Relaxed structures: In0.375Ga0.625N/GaN on In0.125Ga0.875N(10−10)

Each layer is strained to the substrate's lattice, and an alloy is one quasirandom cell.

Bulk In0.375Ga0.625N, strained in its (10-10) plane (10 Ga, 6 In and 16 N atoms), relaxed in r2SCAN+rVV10:
32
Lattice="10.496 0 0 0 6.454 0 0 -3.227 5.8699" pbc="T T T"
Ga 3.971 1.609 0.946
N 5.928 1.606 0.929
In 9.103 1.628 0.948
N 0.731 1.722 0.9
N 0.79 4.731 0.911
Ga 3.925 4.847 0.976
In 9.17 4.817 0.986
N 5.861 4.854 1.064
N 3.399 0.016 1.854
Ga 1.422 3.215 1.933
In 1.301 0.012 1.99
Ga 6.522 -0.007 1.979
N 3.361 3.214 1.969
Ga 6.414 3.235 1.977
N 8.311 3.225 2
N 8.473 -0.003 2.118
N 5.986 -0.08 3.829
N 5.804 3.329 3.84
In 3.902 -0.014 3.896
Ga 9.157 -0.015 3.93
N 0.87 3.223 3.864
Ga 3.872 3.242 3.921
In 9.237 3.243 3.854
N 0.647 -0.017 4.026
N 8.434 -1.544 4.84
Ga 1.338 -1.619 4.926
Ga 6.509 -1.611 4.857
N 8.604 1.538 4.859
Ga 1.341 1.603 4.917
In 6.506 1.639 4.909
N 3.262 -1.701 4.991
N 3.288 1.699 4.98

Bulk GaN, strained in its (10-10) plane (GaN), relaxed in r2SCAN+rVV10:
{"group": "Cmc2_1", "cell": {"a": 3.227, "b": 5.463, "c": 5.248}, "sites": [["Ga", "4a", 0, 0.3326, 0.2501], ["N", "4a", 0, 0.3312, 0.8749]]}

A superlattice of the two layers (52 Ga, 12 In and 64 N atoms), relaxed in r2SCAN:
128
Lattice="10.496 0 0 0 6.454 0 0 0 22.6656" pbc="T T T"
In 9.144 1.618 0.949
In 9.147 4.836 0.939
Ga 3.981 1.632 0.983
N 5.941 1.608 1.006
N 0.767 1.736 0.959
N 0.768 4.716 0.956
Ga 3.979 4.826 0.974
N 5.936 4.851 0.966
N 3.427 0 1.836
Ga 1.438 3.227 1.981
N 3.385 3.23 2.002
N 8.347 3.229 1.982
Ga 6.449 3.251 1.975
Ga 6.548 6.435 1.975
In 1.321 6.451 2.002
N 8.499 6.451 2.129
N 5.838 3.341 3.836
N 6.004 6.357 3.821
N 0.883 3.228 3.894
Ga 3.903 3.249 3.936
In 9.252 3.248 3.854
In 3.919 6.438 3.89
Ga 9.187 6.438 3.945
N 0.677 6.44 4.039
N 8.628 1.542 4.876
Ga 1.361 1.609 4.928
In 6.529 1.633 4.89
Ga 1.357 4.836 4.941
Ga 6.539 4.844 4.868
N 8.464 4.912 4.867
N 3.312 1.699 4.975
N 3.283 4.758 4.994
N 0.802 1.511 6.784
Ga 3.949 1.621 6.838
Ga 3.99 4.836 6.815
N 5.951 4.834 6.799
N 0.748 4.942 6.778
N 5.889 1.628 6.92
In 9.183 1.595 6.885
In 9.124 4.856 6.856
N 3.42 3.242 7.719
Ga 6.439 0.01 7.839
Ga 6.541 3.221 7.844
Ga 1.429 6.443 7.792
N 3.375 6.443 7.819
N 8.337 0.001 7.922
In 1.32 3.237 7.872
N 8.492 3.226 8.043
N 5.826 0.101 9.696
N 6.007 3.143 9.69
N 0.847 6.449 9.692
Ga 3.881 0.014 9.755
In 9.221 0.016 9.804
In 3.916 3.214 9.766
N 0.653 3.213 9.906
Ga 9.171 3.212 9.872
Ga 6.545 1.614 10.712
N 3.233 1.512 10.804
Ga 1.308 1.582 10.767
N 8.482 1.693 10.848
Ga 1.309 4.858 10.767
N 3.261 4.94 10.802
In 6.546 4.865 10.756
N 8.649 4.757 10.86
N 0.629 1.595 12.608
Ga 3.919 1.591 12.619
N 5.889 1.612 12.585
Ga 9.153 1.625 12.65
N 0.673 4.851 12.626
Ga 9.204 4.823 12.678
Ga 3.886 4.86 12.654
N 5.832 4.842 12.755
Ga 1.297 0.007 13.543
Ga 1.297 3.214 13.517
N 3.259 3.212 13.517
N 8.508 6.45 13.529
N 3.256 0.013 13.563
Ga 6.536 0.014 13.557
Ga 6.534 3.212 13.554
N 8.507 3.225 13.562
N 0.634 0 15.378
Ga 3.918 0.004 15.389
N 5.886 0.012 15.397
Ga 9.159 0 15.367
N 0.642 3.223 15.367
Ga 3.912 3.222 15.37
N 5.88 3.214 15.394
Ga 9.165 3.223 15.38
Ga 1.293 1.61 16.279
N 3.26 1.615 16.286
Ga 6.539 1.614 16.299
N 8.508 1.61 16.26
Ga 1.294 4.84 16.274
N 3.264 4.837 16.278
Ga 6.535 4.839 16.28
N 8.506 4.841 16.255
N 0.641 1.608 18.122
Ga 3.915 1.613 18.126
N 5.883 1.613 18.136
Ga 9.167 1.611 18.085
N 0.641 4.843 18.118
Ga 3.916 4.84 18.122
N 5.885 4.841 18.126
Ga 9.164 4.841 18.082
Ga 6.539 0 19.029
Ga 1.296 3.226 19.012
N 3.263 3.227 19.024
Ga 6.541 3.227 19.025
N 8.509 3.226 18.956
Ga 1.296 6.452 19.035
N 3.263 6.453 19.037
N 8.511 6.453 18.958
Ga 9.173 0.001 20.777
N 0.646 3.225 20.85
Ga 9.168 3.225 20.777
N 0.656 0 20.9
Ga 3.92 0.001 20.883
N 5.876 0.003 20.873
Ga 3.927 3.227 20.861
N 5.882 3.225 20.869
N 8.469 1.607 21.609
N 8.47 4.846 21.602
Ga 1.337 1.638 21.779
N 3.302 1.627 21.798
Ga 6.519 1.614 21.779
Ga 1.336 4.815 21.776
N 3.299 4.827 21.793
Ga 6.521 4.841 21.761
